Relaxed point defects in Mg3HgTe4 (P-43m)

Each is one defect in a periodic cell, named by the atoms that it adds and removes. Nearby atoms may have rearranged, and its site needn't be the most stable one. Unless it was free, the lattice is the bulk crystal's, which may come from another functional.

Hg in place of one Te atom (Hg7Mg18Te23, charge -1, atomic moments summing to 0.3 μB), relaxed in r2SCAN+rVV10:
48
Lattice="6.459 -6.459 6.459 6.459 -6.459 -6.459 6.459 12.9179 0" pbc="T T T"
Hg 7.465 -6.753 -5.32
Te 11.241 4.772 -4.89
Hg 8.273 -3.996 -4.683
Mg 9.491 -6.601 -3.47
Mg 12.843 -3.208 -3.252
Mg 9.596 -0.017 -3.296
Mg 9.674 6.381 -3.316
Mg 6.186 -3.112 -3.165
Mg 12.784 3.211 -3.232
Te 11.078 -4.871 -1.85
Te 14.552 -1.654 -1.693
Te 8.002 -1.61 -1.652
Te 4.865 1.573 -1.715
Te 8.065 4.802 -1.676
Te 11.199 1.57 -1.638
Te 14.52 4.732 -1.643
Te 11.212 8.001 -1.64
Te 11.512 -11.465 -1.386
Mg 3.468 3.375 -0.174
Hg 12.789 -6.472 -0.131
Mg 9.611 -3.261 -0.09
Mg 16.153 -3.263 -0.063
Mg 16.19 3.1 -0.108
Mg 9.659 9.709 -0.097
Hg 12.933 -0.037 -0.022
Mg 9.678 3.252 -0.025
Hg 12.949 6.41 0.003
Hg 6.631 6.59 0.036
Hg 6.481 0.023 0.094
Te 14.485 -4.86 1.512
Te 11.124 -8.042 1.552
Te 8.05 -4.789 1.622
Te 4.851 -1.725 1.613
Te 11.232 -1.696 1.568
Te 14.535 1.625 1.61
Te 11.237 4.839 1.643
Te 4.898 4.951 1.593
Te 8.108 1.695 1.674
Te 8.188 8.187 1.735
Mg 9.57 -6.471 3.234
Mg 12.916 -3.257 3.155
Mg 9.694 -0.022 3.19
Mg 12.924 3.251 3.208
Mg 6.354 -3.348 3.321
Mg 9.816 6.553 3.364
Te 8.068 -1.646 4.76
Te 11.312 1.597 4.779
Te 14.479 4.843 4.83

One interstitial Mg atom (Hg12Mg37Te48, charge +2), relaxed in r2SCAN+rVV10:
97
Lattice="6.459 12.9179 6.459 6.459 6.459 -12.9179 -6.459 12.9179 -6.459" pbc="T T T"
Te 1.622 20.992 -17.752
Mg 0.015 16.123 -16.123
Mg 3.222 19.276 -16.142
Te 4.804 14.551 -14.563
Te 1.616 17.73 -14.528
Te 4.849 27.504 -14.521
Mg 3.197 9.698 -12.886
Hg 0.001 12.934 -12.923
Hg 6.436 12.945 -12.916
Mg 3.215 16.123 -12.931
Hg -0.029 19.371 -12.898
Hg 6.487 25.865 -12.869
Mg 3.223 22.595 -12.827
Te 4.817 11.285 -11.287
Te 1.648 14.557 -11.269
Te 8.096 14.569 -11.277
Te -1.653 17.721 -11.279
Te 4.799 17.709 -11.272
Te 1.624 20.992 -11.253
Te 8.112 21.076 -11.262
Te 4.83 24.203 -11.273
Te 8.123 27.475 -11.238
Mg -0.014 9.692 -9.676
Mg 6.375 9.679 -9.684
Mg -3.223 12.928 -9.707
Mg 3.204 12.883 -9.701
Mg 9.709 13.014 -9.665
Mg -0.027 16.125 -9.712
Mg 6.491 16.166 -9.676
Mg 3.237 19.37 -9.681
Mg 9.677 19.391 -9.693
Mg 0.018 22.618 -9.68
Mg 6.425 22.615 -9.653
Mg 9.693 25.796 -9.677
Mg 3.24 25.784 -9.644
Te 4.803 8.083 -8.087
Te 1.636 11.27 -8.092
Te 8.084 11.296 -8.076
Te -1.634 14.541 -8.102
Te 4.787 14.577 -8.148
Te 1.649 17.689 -8.122
Te 8.102 17.763 -8.089
Te 4.797 21.009 -8.087
Te 11.247 21.072 -8.12
Te 1.634 24.174 -8.064
Te 8.089 24.187 -8.089
Te 4.806 27.474 -8.103
Hg 12.642 19.12 -6.729
Hg 0.276 19.667 -6.733
Hg -0.008 6.472 -6.456
Mg 3.203 9.669 -6.472
Hg 0.009 12.912 -6.46
Mg -3.229 16.15 -6.545
Mg 9.677 16.163 -6.464
Mg -3.219 9.663 -6.431
Mg 3.242 16.15 -6.436
Hg 6.459 19.407 -6.444
Mg 3.257 22.621 -6.429
Hg 6.222 13.184 -6.221
Te 1.645 8.094 -4.807
Te 4.805 11.243 -4.819
Te -1.622 11.266 -4.827
Te 1.661 14.541 -4.823
Te 8.15 14.559 -4.779
Te 4.85 17.718 -4.824
Te 11.259 17.716 -4.771
Te -1.617 17.759 -4.831
Te 1.682 21.023 -4.764
Te 8.088 21.023 -4.796
Te 4.836 24.21 -4.81
Mg 0.023 3.242 -3.249
Mg 3.208 6.419 -3.246
Mg -0.018 9.656 -3.237
Mg 3.244 12.917 -3.228
Mg -3.229 16.151 -3.239
Mg 0.096 16.153 -3.221
Mg 6.48 16.156 -3.207
Mg 3.273 19.328 -3.213
Mg 9.658 19.384 -3.213
Mg -0.015 22.619 -3.239
Te 4.771 8.12 -1.678
Te 1.655 11.245 -1.669
Te 4.829 14.55 -1.656
Te 1.679 24.169 -1.653
Te 1.615 4.833 -1.63
Te -1.624 14.536 -1.624
Te 8.097 17.743 -1.622
Te 1.646 17.758 -1.609
Te 4.808 21.02 -1.641
Mg 3.241 9.702 0.033
Hg 6.469 12.939 0
Mg 9.68 16.14 -0.005
Mg 3.265 16.157 -0.026
Hg 0.246 12.701 0.233
Te 4.82 11.304 1.647
Te 8.104 14.559 1.644
Te 4.825 17.731 1.638
